Relaxed structures from a DFT study of an ordered monolayer of the sulfonic acid C12H26O3S (R-SO3H → RSO3* + ½ H2, R = dodecyl) on bare Cu(100)

They can include metastable forms, forms that only their symmetry keeps from distorting, and reference structures, such as a clean host or a free molecule. Many lattices were held, and may come from another functional. Learned potentials proposed many of the starting structures, and made any amorphous part.

A slab (24 C, 24 Cu, 50 H, 6 O and 2 S atoms), relaxed in rev-vdW-DF2 with the first 12 atoms held:
106
Lattice="5.035 0 0 0 7.5525 0 0 0 42" pbc="T T F"
Cu 1.259 1.259 1
Cu 3.776 1.259 1
Cu 1.259 3.776 1
Cu 3.776 3.776 1
Cu 1.259 6.294 1
Cu 3.776 6.294 1
Cu 0 0 2.78
Cu 2.518 0 2.78
Cu 0 2.518 2.78
Cu 2.518 2.518 2.78
Cu 0 5.035 2.78
Cu 2.518 5.035 2.78
Cu 3.775 1.246 4.64
Cu 1.265 1.264 4.615
Cu 1.267 3.781 4.64
Cu 3.768 3.78 4.623
Cu 1.259 6.286 4.624
Cu 3.762 6.297 4.646
Cu 5.025 0.024 6.422
Cu 0.016 2.525 6.398
Cu 2.519 2.507 6.437
Cu 5.001 5.027 6.408
Cu 2.535 7.544 6.447
Cu 2.518 5.003 6.482
O 1.32 7.43 8.202
O 2.598 2.483 8.447
O 0.008 2.552 8.383
O 4.972 5.419 8.405
O 2.378 5.266 8.657
S 1.176 6.086 8.862
S 3.849 2.078 9.125
O 3.89 0.662 9.462
H 3.694 4.033 10.397
C 0.902 6.313 10.619
C 3.887 2.981 10.665
H 0.121 7.088 10.652
H 0.973 3.301 10.843
H 0.458 5.354 10.927
H 2.616 7.552 11.033
H 3.036 2.593 11.247
H 0.446 1.711 11.39
C 0.175 2.783 11.402
H 2.869 5.841 11.373
C 2.127 6.658 11.449
C 0.093 3.269 12.852
H 4.697 4.29 12.882
C 1.767 6.888 12.919
H 1.08 0.199 13.008
H 2.12 3.993 13.103
H 1.21 6.021 13.321
H 3.58 0.432 13.356
H 4.411 2.632 13.405
H 1.916 2.28 13.48
C 1.434 3.272 13.587
H 3.689 6.252 13.666
C 3.014 7.125 13.77
C 1.296 3.604 15.074
H 0.749 4.563 15.187
C 2.733 7.366 15.253
H 2.11 0.721 15.374
H 3.256 4.479 15.363
H 0.655 2.841 15.558
H 4.626 0.781 15.658
H 3.186 2.745 15.685
H 2.127 6.532 15.656
C 2.626 3.69 15.819
H 4.631 6.592 15.937
C 4.016 7.505 16.072
C 2.458 3.967 17.314
H 1.884 4.905 17.453
C 3.787 0.189 17.564
H 4.396 4.873 17.642
H 3.192 1.112 17.706
H 1.834 3.17 17.765
H 0.675 1.112 17.93
H 4.36 3.132 17.923
H 3.171 6.922 17.979
C 3.78 4.062 18.075
H 0.65 6.923 18.202
C 0.057 0.295 18.352
C 3.596 4.306 19.572
H 3.009 5.234 19.724
C 4.889 0.532 19.848
H 0.492 5.218 19.917
H 4.304 1.46 19.996
H 2.977 3.493 20.002
H 1.789 1.435 20.202
H 0.461 3.477 20.194
C 4.91 4.405 20.345
H 4.268 7.27 20.267
H 1.747 7.247 20.481
C 1.164 0.625 20.629
C 4.719 4.646 21.843
H 4.137 5.575 21.989
C 0.968 0.871 22.125
H 1.632 5.551 22.209
H 0.388 1.801 22.266
H 4.097 3.837 22.269
H 2.926 1.766 22.486
H 1.579 3.805 22.517
H 0.347 0.063 22.552
C 1.003 4.739 22.607
H 2.857 0.024 22.817
C 2.286 0.965 22.892
H 0.843 4.933 23.68
H 2.123 1.173 23.961

A slab (24 C, 24 Cu, 50 H, 6 O and 2 S atoms), relaxed in rev-vdW-DF2 with the first 12 atoms held:
106
Lattice="5.035 0 0 0 7.5525 0 0 0 42" pbc="T T F"
Cu 1.259 1.259 1
Cu 3.776 1.259 1
Cu 1.259 3.776 1
Cu 3.776 3.776 1
Cu 1.259 6.294 1
Cu 3.776 6.294 1
Cu 0 0 2.78
Cu 2.518 0 2.78
Cu 0 2.518 2.78
Cu 2.518 2.518 2.78
Cu 0 5.035 2.78
Cu 2.518 5.035 2.78
Cu 1.273 1.268 4.618
Cu 3.78 1.251 4.641
Cu 1.264 3.783 4.64
Cu 3.767 3.782 4.626
Cu 1.256 6.288 4.623
Cu 3.761 6.299 4.641
Cu 5.033 0.035 6.415
Cu 0.031 2.536 6.402
Cu 2.534 2.499 6.448
Cu 4.982 5.039 6.409
Cu 2.544 7.539 6.443
Cu 2.499 4.994 6.473
O 1.399 7.424 8.218
O 0.04 2.6 8.385
O 4.942 5.491 8.393
O 2.634 2.444 8.46
O 2.339 5.197 8.628
S 1.185 6.081 8.853
S 3.901 2.085 9.133
O 3.993 0.673 9.47
H 3.721 4.037 10.405
C 0.943 6.296 10.613
C 3.926 2.987 10.674
H 0.163 7.07 10.665
H 1.012 3.312 10.843
H 0.509 5.335 10.929
H 2.667 7.534 10.968
H 3.078 2.59 11.255
H 2.924 5.832 11.338
H 0.487 1.73 11.412
C 0.216 2.801 11.411
C 2.185 6.651 11.411
C 0.142 3.306 12.856
H 4.752 4.33 12.875
C 1.852 6.912 12.882
H 1.163 0.222 12.962
H 2.178 4.011 13.073
H 3.664 0.478 13.258
H 1.307 6.054 13.315
H 4.46 2.68 13.421
H 1.957 2.312 13.497
C 1.488 3.311 13.582
H 3.792 6.308 13.611
C 3.111 7.178 13.702
C 1.372 3.69 15.06
H 0.834 4.655 15.151
C 2.85 7.454 15.181
H 2.217 0.803 15.289
H 3.339 4.563 15.297
H 4.738 0.899 15.53
H 0.733 2.947 15.577
H 2.262 6.623 15.615
H 3.269 2.841 15.67
C 2.714 3.792 15.785
H 4.764 6.72 15.861
C 4.142 0.078 15.976
C 2.569 4.115 17.273
H 1.996 5.056 17.392
C 3.926 0.355 17.461
H 4.511 5.034 17.547
H 3.326 1.277 17.584
H 0.811 1.3 17.786
H 1.953 3.332 17.758
H 4.48 3.303 17.888
H 3.319 7.096 17.904
C 3.9 4.238 18.014
H 0.797 7.118 18.111
C 0.2 0.492 18.236
C 3.731 4.532 19.505
H 3.147 5.466 19.631
C 0.002 0.771 19.725
H 4.449 1.7 19.848
H 0.632 5.451 19.808
H 1.933 1.693 20.047
H 3.115 3.735 19.967
H 0.598 3.721 20.146
H 4.421 7.52 20.17
C 0.015 4.654 20.265
H 1.9 7.514 20.377
C 1.313 0.893 20.499
C 4.862 4.949 21.754
H 4.282 5.885 21.866
C 1.117 1.182 21.987
H 0.541 2.118 22.1
H 1.783 5.852 22.086
H 4.237 4.157 22.207
H 3.077 2.078 22.327
H 0.491 0.389 22.434
H 1.713 4.123 22.474
C 1.144 5.065 22.517
H 3.001 0.345 22.703
C 2.434 1.29 22.753
H 0.981 5.31 23.579
H 2.27 1.527 23.816

A slab (24 C, 24 Cu, 50 H, 6 O and 2 S atoms), relaxed in rev-vdW-DF2 with the first 12 atoms held:
106
Lattice="5.035 0 0 0 7.5525 0 0 0 42" pbc="T T F"
Cu 1.259 1.259 1
Cu 3.776 1.259 1
Cu 1.259 3.776 1
Cu 3.776 3.776 1
Cu 1.259 6.294 1
Cu 3.776 6.294 1
Cu 0 0 2.78
Cu 2.518 0 2.78
Cu 0 2.518 2.78
Cu 2.518 2.518 2.78
Cu 0 5.035 2.78
Cu 2.518 5.035 2.78
Cu 1.263 1.259 4.625
Cu 3.774 1.252 4.626
Cu 1.277 3.775 4.643
Cu 3.788 3.779 4.643
Cu 1.242 6.295 4.622
Cu 3.755 6.294 4.635
Cu 0.06 2.562 6.408
Cu 5.021 5.042 6.418
Cu 2.485 7.537 6.385
Cu 4.972 0.032 6.461
Cu 2.558 2.504 6.471
Cu 2.525 4.972 6.475
O 5.02 1.556 8.192
O 0.077 6.159 8.231
O 2.163 7.45 8.378
O 2.787 2.494 8.491
O 2.215 5.03 8.671
S 1.44 6.267 8.875
S 3.996 2.019 9.202
H 0.044 4.057 9.176
C 4.75 3.41 9.997
O 3.765 1.049 10.255
H 1.35 2.078 10.498
H 3.933 3.917 10.535
C 1.085 6.485 10.621
H 0.64 7.491 10.68
H 0.276 5.763 10.816
C 0.861 2.974 10.914
H 1.635 3.755 10.865
H 2.76 5.328 11.355
H 3.01 7.08 11.377
C 2.268 6.293 11.563
C 0.479 2.741 12.376
H 4.844 1.866 12.463
H 4.933 3.608 12.752
H 2.299 1.682 12.882
C 1.833 6.321 13.033
H 2.396 3.426 13.09
C 1.725 2.558 13.241
H 1.143 5.483 13.244
H 1.263 7.247 13.24
H 3.65 5.355 13.693
H 3.701 7.118 13.77
C 3.046 6.244 13.963
C 1.441 2.42 14.735
H 0.826 1.517 14.924
H 0.823 3.277 15.071
H 3.323 1.489 15.259
H 3.34 3.249 15.34
C 2.713 6.181 15.453
C 2.719 2.362 15.57
H 2.084 5.293 15.657
H 2.099 7.057 15.737
H 4.581 5.255 16.03
H 4.598 7.018 16.098
C 3.97 6.133 16.322
C 2.474 2.303 17.077
H 1.865 1.41 17.322
H 1.861 3.175 17.383
H 4.374 1.404 17.591
H 4.375 3.168 17.632
C 3.7 6.078 17.826
C 3.766 2.28 17.891
H 3.09 5.184 18.062
H 3.085 6.948 18.124
H 0.561 5.178 18.36
H 0.562 6.942 18.404
C 4.984 6.054 18.656
C 3.539 2.247 19.401
H 2.932 1.358 19.664
H 2.929 3.123 19.699
H 0.409 1.357 19.91
H 0.408 3.121 19.938
C 4.837 2.234 20.206
C 4.746 6.017 20.166
H 4.142 5.126 20.422
H 4.134 6.89 20.463
H 1.617 5.129 20.68
H 1.614 6.892 20.712
C 1.006 6.004 20.978
C 4.618 2.21 21.719
H 4.012 1.324 21.986
H 4.011 3.086 22.012
H 1.497 1.315 22.252
H 1.498 3.088 22.275
C 0.891 2.199 22.507
C 0.785 5.976 22.491
H 0.178 5.091 22.753
H 0.182 6.853 22.788
H 2.704 5.081 23.018
H 2.696 6.855 23.071
C 2.09 5.958 23.283
H 0.717 2.186 23.594
H 1.91 5.925 24.369

A slab (24 C, 28 Cu, 50 H, 6 O and 2 S atoms), relaxed in rev-vdW-DF2 with the first 14 atoms held:
110
Lattice="-7.5525 2.5175 0 -2.5175 -5.035 0 0 0 42" pbc="T T F"
Cu -3.776 -3.776 1
Cu -8.811 -1.259 1
Cu -6.294 -1.259 1
Cu -3.776 -1.259 1
Cu -1.259 -1.259 1
Cu -6.294 1.259 1
Cu -3.776 1.259 1
Cu -7.553 -2.517 2.78
Cu -5.035 -2.518 2.78
Cu -2.518 -2.518 2.78
Cu -7.553 0 2.78
Cu -5.035 0 2.78
Cu -2.518 0 2.78
Cu 0 0 2.78
Cu -8.825 -1.279 4.624
Cu -6.273 -1.268 4.642
Cu -1.28 -1.243 4.633
Cu -6.287 1.269 4.614
Cu -6.275 -3.771 4.659
Cu -3.786 -3.78 4.684
Cu -3.774 -1.257 4.667
Cu -7.543 -0.015 6.341
Cu -2.438 -2.596 6.448
Cu -7.547 -2.449 6.442
Cu -5.019 -2.475 6.501
Cu -0.03 -0.05 6.479
Cu -5.083 0.05 6.46
Cu -2.542 0.011 6.484
O -5.126 1.507 8.203
O -4.778 -1.961 8.509
O -3.002 -0.224 8.469
O -7.525 1.988 8.478
O -2.405 -2.607 8.554
S -3.403 -1.577 8.931
S -6.285 1.55 9.173
H -8.096 -1.322 9.782
O -6.437 0.297 9.894
C -8.392 -2.211 10.359
C -3.44 -1.478 10.71
H -6.368 -2.828 10.784
H -1.934 0.05 10.834
H -9.346 -2 10.873
H -4.3 -0.823 10.932
H -1.292 -1.595 10.953
H -3.67 -2.5 11.056
C -7.308 -2.655 11.34
C -2.125 -0.946 11.274
H -5.085 1.419 11.8
H -6.738 -0.67 11.971
C -7.09 -1.606 12.437
C -2.16 -0.85 12.8
H -3.204 -4.31 12.937
H -8.062 -1.373 12.916
H -5.156 -2.382 13.048
H -3.015 -0.221 13.117
H -7.565 1.608 13.068
H -2.339 -1.855 13.232
C -0.867 -0.276 13.379
C -6.103 -2.049 13.518
H -6.505 -2.935 14.05
H -5.375 -0.071 13.99
C -5.804 -0.941 14.528
C -0.885 -0.152 14.902
H -1.932 -3.605 15.019
H -6.756 -0.583 14.969
H -8.809 -2.716 15.187
H -3.91 -1.739 15.218
H -1.745 0.476 15.208
H -1.062 -1.152 15.348
C -9.668 -2.08 15.478
C -4.855 -1.356 15.652
H -4.094 0.625 16.063
H -5.3 -2.204 16.211
C -4.544 -0.218 16.624
C -9.697 -1.93 16.999
H -5.491 0.17 17.048
H -8.223 -0.35 17.111
H -3.005 -3.811 17.287
H -7.553 -1.978 17.296
H -2.662 -1.013 17.345
H -7.365 2.114 17.46
C -8.412 -1.338 17.578
C -3.608 -0.619 17.765
H -5.358 -3.671 18.153
H -4.063 -1.455 18.333
C -3.299 0.532 18.722
C -8.45 -1.177 19.097
H -4.247 0.93 19.133
H -6.971 0.397 19.213
H -1.755 -3.052 19.376
H -6.308 -1.233 19.403
H -1.424 -0.257 19.466
H -8.644 -2.164 19.562
C -7.166 -0.589 19.681
C -2.373 0.142 19.875
H -4.119 -2.91 20.244
H -2.83 -0.687 20.45
C -4.584 -3.732 20.822
H -5.533 -3.326 21.22
C -7.205 -0.425 21.201
H -5.697 1.147 21.333
H -5.051 -0.497 21.544
H -8.058 0.224 21.474
H -2.705 -4.516 21.607
H -7.407 -1.407 21.668
C -5.911 0.156 21.77
C -3.667 -4.127 21.979
H -3.449 -3.271 22.637
H -1.611 0.12 22.598
H -5.963 0.278 22.863

A slab (24 C, 28 Cu, 50 H, 6 O and 2 S atoms), relaxed in rev-vdW-DF2 with the first 14 atoms held:
110
Lattice="-7.5525 2.5175 0 -2.5175 -5.035 0 0 0 42" pbc="T T F"
Cu -3.776 -3.776 1
Cu -8.811 -1.259 1
Cu -6.294 -1.259 1
Cu -3.776 -1.259 1
Cu -1.259 -1.259 1
Cu -6.294 1.259 1
Cu -3.776 1.259 1
Cu -7.553 -2.517 2.78
Cu -5.035 -2.518 2.78
Cu -2.518 -2.518 2.78
Cu -7.553 0 2.78
Cu -5.035 0 2.78
Cu -2.518 0 2.78
Cu 0 0 2.78
Cu -3.774 -3.794 4.64
Cu -8.819 -1.248 4.633
Cu -6.283 -1.245 4.635
Cu -3.775 -1.243 4.639
Cu -6.309 1.246 4.638
Cu -3.768 1.246 4.643
Cu -1.259 -1.26 4.675
Cu -7.515 -2.522 6.362
Cu -5.058 -2.486 6.433
Cu -2.534 -2.51 6.42
Cu -7.606 -0.042 6.498
Cu -5.064 0.042 6.475
Cu -2.531 -0.004 6.471
Cu -7.462 2.474 6.468
O -3.678 -2.633 8.204
O -5.183 -0.24 8.449
O -7.643 -0.111 8.527
O -2.381 0.283 8.534
O -2.431 -4.715 8.56
S -3.679 -3.984 8.867
S -6.4 -0.457 9.281
O -6.459 -1.782 9.891
H -6.017 1.708 10.069
C -3.747 -3.676 10.62
C -6.238 0.76 10.583
H -4.669 -3.081 10.748
H -2.406 -1.988 10.669
H -9.156 -1.038 10.885
H -4.206 0.187 11.012
H -1.373 0.362 11.073
H -7.226 0.828 11.067
C -2.503 -2.974 11.159
C -5.14 0.381 11.572
H -7.068 -2.641 12.07
H -5.413 -0.561 12.085
C -4.908 1.492 12.599
C -2.583 -2.822 12.683
H -1.15 -1.207 12.856
H -3.462 -2.204 12.952
H -7.997 -0.31 13.001
H -2.754 -3.818 13.139
H -5.87 1.764 13.075
H -2.967 0.752 13.216
C -1.319 -2.213 13.292
C -3.911 1.094 13.686
H -5.684 -1.956 14.112
H -4.304 0.221 14.246
C -6.122 -2.81 14.667
C -1.361 -2.092 14.815
H -7.46 2.022 14.965
H -7.069 -2.435 15.102
H -2.227 -1.469 15.115
H -6.767 0.398 15.09
H -9.088 -0.577 15.255
H -4.235 -3.617 15.359
C -7.631 1.017 15.402
C -5.176 -3.223 15.793
H -4.388 -1.25 16.203
H -3.11 0.97 16.356
C -4.849 -2.089 16.763
C -7.644 1.132 16.927
H -8.701 -2.311 17.061
H -5.79 -1.688 17.191
H -0.951 -0.761 17.241
H -5.494 1.098 17.182
H -7.816 0.129 17.367
H -2.98 -2.921 17.469
C -6.354 1.72 17.5
C -3.917 -2.513 17.897
H -3.111 -0.548 18.307
H -4.384 -3.347 18.458
C -3.582 -1.381 18.867
C -6.362 1.833 19.025
H -7.425 -1.605 19.171
H -6.729 -3.229 19.283
H -9.74 -2.581 19.341
H -4.52 -0.971 19.29
H -6.532 0.829 19.462
C -7.592 -2.613 19.603
H -1.713 -2.209 19.58
C -2.655 -1.809 20.005
H -1.866 0.156 20.424
H -3.119 -2.649 20.559
C -2.33 -0.68 20.982
C -7.603 -2.509 21.129
H -6.133 -0.905 21.306
H -5.44 -2.54 21.424
H -8.465 -1.893 21.446
H -3.273 -0.28 21.402
H -5.255 1.521 21.56
C -6.311 -1.921 21.698
H -8.004 1.011 21.72
C -1.404 -1.119 22.116
H -1.867 -1.922 22.714
H -6.343 -1.853 22.797
H -1.17 -0.287 22.798

A slab (24 C, 28 Cu, 50 H, 6 O and 2 S atoms), relaxed in rev-vdW-DF2 with the first 14 atoms held:
110
Lattice="-7.5525 2.5175 0 -2.5175 -5.035 0 0 0 42" pbc="T T F"
Cu -3.776 -3.776 1
Cu -8.811 -1.259 1
Cu -6.294 -1.259 1
Cu -3.776 -1.259 1
Cu -1.259 -1.259 1
Cu -6.294 1.259 1
Cu -3.776 1.259 1
Cu -7.553 -2.517 2.78
Cu -5.035 -2.518 2.78
Cu -2.518 -2.518 2.78
Cu -7.553 0 2.78
Cu -5.035 0 2.78
Cu -2.518 0 2.78
Cu 0 0 2.78
Cu -6.303 -3.76 4.636
Cu -3.78 -3.772 4.641
Cu -3.773 -1.276 4.629
Cu -1.253 -1.269 4.646
Cu -8.798 -1.255 4.664
Cu -6.299 -1.263 4.664
Cu -6.295 1.259 4.653
Cu -2.596 -4.998 6.419
Cu -5.032 -2.555 6.449
Cu -5.027 -0.007 6.414
Cu -2.541 -0.011 6.414
Cu -7.573 -2.509 6.488
Cu -2.436 -2.524 6.472
Cu -7.503 -0.005 6.507
O -3.79 -0.176 8.244
O -7.858 -2.817 8.52
O -4.87 -2.388 8.514
O -0.233 0 8.492
O -6.843 0.241 8.599
O -2.42 -2.147 8.748
S -3.739 -1.518 8.912
S -6.653 1.671 8.942
H -9.265 -1.086 10.631
H -3.597 0.914 10.63
C -4.023 -1.2 10.654
H -5.119 -1.084 10.724
C -6.653 1.791 10.721
H -7.652 -1.729 10.925
H -7.687 1.558 11.023
H -2.206 -0.082 11.056
H -5.995 0.988 11.089
H -3.743 -2.134 11.17
C -8.716 -1.865 11.191
C -3.296 0.022 11.209
H -1.337 -2.056 12.654
C -8.929 -1.701 12.695
C -3.619 0.192 12.699
H -6.014 -2.683 12.755
H -4.719 0.156 12.839
H -2.456 -4.323 12.924
H -7.338 -0.281 13.068
H -4.51 -3.497 13.206
H -8.428 -2.524 13.241
C -8.431 -0.363 13.236
C -5.612 -3.547 13.319
H -3.224 -0.674 13.266
H -1.064 -0.524 14.687
C -8.741 -0.168 14.718
C -5.979 -3.407 14.798
H -7.08 -3.477 14.908
H -2.285 -2.743 14.866
H -5.892 -1.243 14.864
H -7.122 1.193 15.184
H -8.318 -1.011 15.298
C -8.225 1.151 15.29
C -5.495 -2.104 15.437
H -4.392 -2.039 15.351
H -3.052 0.767 15.363
H -3.404 -4.038 16.751
H -2.159 -1.19 16.846
C -1.054 -1.163 16.754
C -5.896 -1.966 16.907
H -6.999 -2.025 16.992
H -5.772 0.197 16.97
H -9.495 -2.356 17.288
C -0.532 0.14 17.356
H -8.238 0.499 17.353
H -5.507 -2.832 17.477
H -4.301 -0.625 17.499
C -5.407 -0.669 17.556
C -3.475 -4.703 18.811
H -3.272 -2.545 18.842
H -2.064 0.324 18.867
C -5.845 -0.52 19.013
H -6.952 -0.543 19.066
H -5.669 1.639 19.089
C -2.948 -3.416 19.446
H -1.84 -3.414 19.405
H -0.62 -0.536 19.409
H -5.498 -1.397 19.593
H -4.228 0.778 19.637
C -5.336 0.76 19.676
H -4.511 -3.219 20.921
C -3.405 -3.227 20.893
H -3.165 -1.058 20.954
C -5.792 0.919 21.127
H -8.071 -1.947 21.215
H -6.898 0.92 21.16
H -3.094 -4.104 21.491
C -2.862 -1.949 21.53
H -1.76 -1.961 21.562
H -5.472 0.035 21.709
H -6.673 -2.855 21.829
C -7.775 -2.844 21.785
H -3.224 -1.822 22.562
H -8.149 -2.728 22.813

A slab (12 C, 16 Cu, 25 H, 3 O and 1 S atoms), relaxed in rev-vdW-DF2 with the first 8 atoms held:
57
Lattice="2.5175 5.035 0 -5.035 0 0 0 0 42" pbc="T T F"
Cu -3.776 1.259 1
Cu -1.259 1.259 1
Cu -1.259 3.776 1
Cu 1.259 3.776 1
Cu -2.518 0 2.78
Cu 0 0 2.78
Cu -2.518 2.518 2.78
Cu 0 2.518 2.78
Cu -3.794 1.258 4.65
Cu -1.244 1.258 4.638
Cu -1.255 3.777 4.654
Cu 1.262 3.771 4.656
Cu -2.525 2.518 6.422
Cu -0.003 5.028 6.419
Cu 0.016 2.56 6.482
Cu -2.493 4.992 6.475
O -2.374 1.238 8.208
O -0.268 0.019 8.638
O -0.307 2.495 8.69
S -1.049 1.24 8.924
H -3.26 2.389 10.327
C -1.512 1.165 10.647
H -2.011 0.185 10.741
H -1.889 3.268 11.013
C -2.436 2.308 11.058
H -0.571 1.139 11.224
H 0.273 3.29 12.199
H -3.526 1.092 12.476
C -2.996 2.066 12.462
C 1.086 3.161 12.94
H 1.622 4.131 12.971
H -2.166 1.963 13.188
H -1.288 4.084 14.066
H -0.042 1.891 14.279
C 0.485 2.866 14.313
C -0.478 3.945 14.808
H 0.052 4.917 14.86
H 1.301 2.737 15.051
H 2.178 4.854 15.947
H -1.621 2.654 16.117
C -1.087 3.625 16.172
H -4.027 0.635 16.745
C -2.044 4.701 16.684
H -0.275 3.476 16.91
H -1.905 0.562 17.851
H -3.185 3.402 17.986
C -2.648 4.37 18.048
C -1.079 0.411 18.574
H -0.543 1.38 18.623
H -1.832 4.212 18.779
H -3.437 1.352 19.778
H 0.312 4.162 19.901
C -1.662 0.091 19.951
C -2.594 1.186 20.47
H -2.057 2.145 20.569
H 1.683 4.97 20.667
H -3.012 0.933 21.456

A slab (12 C, 16 Cu, 25 H, 3 O and 1 S atoms), relaxed in rev-vdW-DF2 with the first 8 atoms held:
57
Lattice="5.035 0 0 0 5.035 0 0 0 42" pbc="T T F"
Cu 1.259 1.259 1
Cu 3.776 1.259 1
Cu 1.259 3.776 1
Cu 3.776 3.776 1
Cu 0 0 2.78
Cu 2.518 0 2.78
Cu 0 2.518 2.78
Cu 2.518 2.518 2.78
Cu 1.259 1.273 4.636
Cu 3.775 1.261 4.644
Cu 1.259 3.761 4.636
Cu 3.776 3.777 4.653
Cu 5 0.001 6.416
Cu 2.525 5.02 6.422
Cu 2.555 2.525 6.472
Cu 5.029 2.544 6.463
O 1.211 0.12 8.174
O 0.063 2.266 8.604
O 2.512 2.141 8.73
S 1.238 1.437 8.914
H 4.539 4.611 10.102
C 1.126 0.917 10.616
H 1.968 0.216 10.731
C 4.827 0.243 10.936
H 4.047 1.018 11.021
H 1.315 1.807 11.238
H 3.183 3.266 11.805
H 0.653 3.663 12.075
C 4.933 4.458 12.224
C 3.616 3.822 12.661
H 2.89 4.617 12.919
H 0.288 0.054 13.047
H 1.953 1.772 13.55
H 4.469 2.057 13.574
C 3.785 2.881 13.854
C 2.475 2.296 14.375
H 1.801 3.117 14.686
H 4.292 3.422 14.678
H 3.328 0.494 15.219
H 0.816 0.247 15.278
C 2.672 1.326 15.54
C 1.366 0.759 16.092
H 0.712 1.591 16.417
H 3.219 1.84 16.354
H 2.219 3.987 16.923
H 4.741 3.751 17.01
C 1.571 4.822 17.253
C 0.266 4.264 17.817
H 4.656 0.067 18.144
H 2.129 0.295 18.063
H 1.099 2.452 18.657
H 3.604 2.244 18.776
C 0.467 3.298 18.985
C 4.186 2.77 19.552
H 1.036 3.809 19.784
H 3.56 3.595 19.927
H 4.349 2.067 20.383

A slab (12 C, 16 Cu, 25 H, 3 O and 1 S atoms), relaxed in rev-vdW-DF2 with the first 8 atoms held:
57
Lattice="5.035 0 0 0 5.035 0 0 0 42" pbc="T T F"
Cu 1.259 1.259 1
Cu 3.776 1.259 1
Cu 1.259 3.776 1
Cu 3.776 3.776 1
Cu 0 0 2.78
Cu 2.518 0 2.78
Cu 0 2.518 2.78
Cu 2.518 2.518 2.78
Cu 1.258 1.267 4.63
Cu 3.779 1.27 4.625
Cu 1.27 3.768 4.648
Cu 3.762 3.765 4.654
Cu 2.58 2.528 6.446
Cu 4.991 5.034 6.352
Cu 0.04 2.536 6.502
Cu 2.467 5.007 6.482
O 2.456 1.254 8.156
O 0.329 2.449 8.508
S 1.463 1.763 9.203
H 0.253 4.797 9.22
C 0.802 0.324 9.996
O 2.129 2.586 10.189
H 1.677 4.756 10.286
H 4.092 1.28 10.854
H 3.969 3.776 11.079
C 4.946 0.667 11.187
C 4.451 4.41 11.844
H 0.48 1.274 11.915
H 0.283 3.835 12.218
H 2.612 0.22 12.622
H 2.46 2.754 12.795
C 3.466 4.653 12.988
C 2.946 3.348 13.593
H 3.948 0.23 13.777
H 3.805 2.741 13.941
H 1.123 4.183 14.416
H 0.917 1.678 14.498
C 1.968 3.55 14.75
C 1.426 2.235 15.31
H 2.273 1.594 15.624
H 2.465 4.118 15.561
H 4.428 0.558 16.19
H 4.658 3.066 16.178
C 0.463 2.413 16.484
C 4.947 1.089 17.012
H 0.754 0.434 17.304
H 0.978 2.95 17.305
H 3.14 1.889 17.904
H 2.948 4.414 17.878
C 3.99 1.241 18.195
C 3.457 4.939 18.708
H 4.504 1.772 19.02
H 4.309 4.295 18.993
H 1.635 0.679 19.627
C 2.499 0.046 19.89
H 2.112 4.103 20.218
H 3.002 0.514 20.753
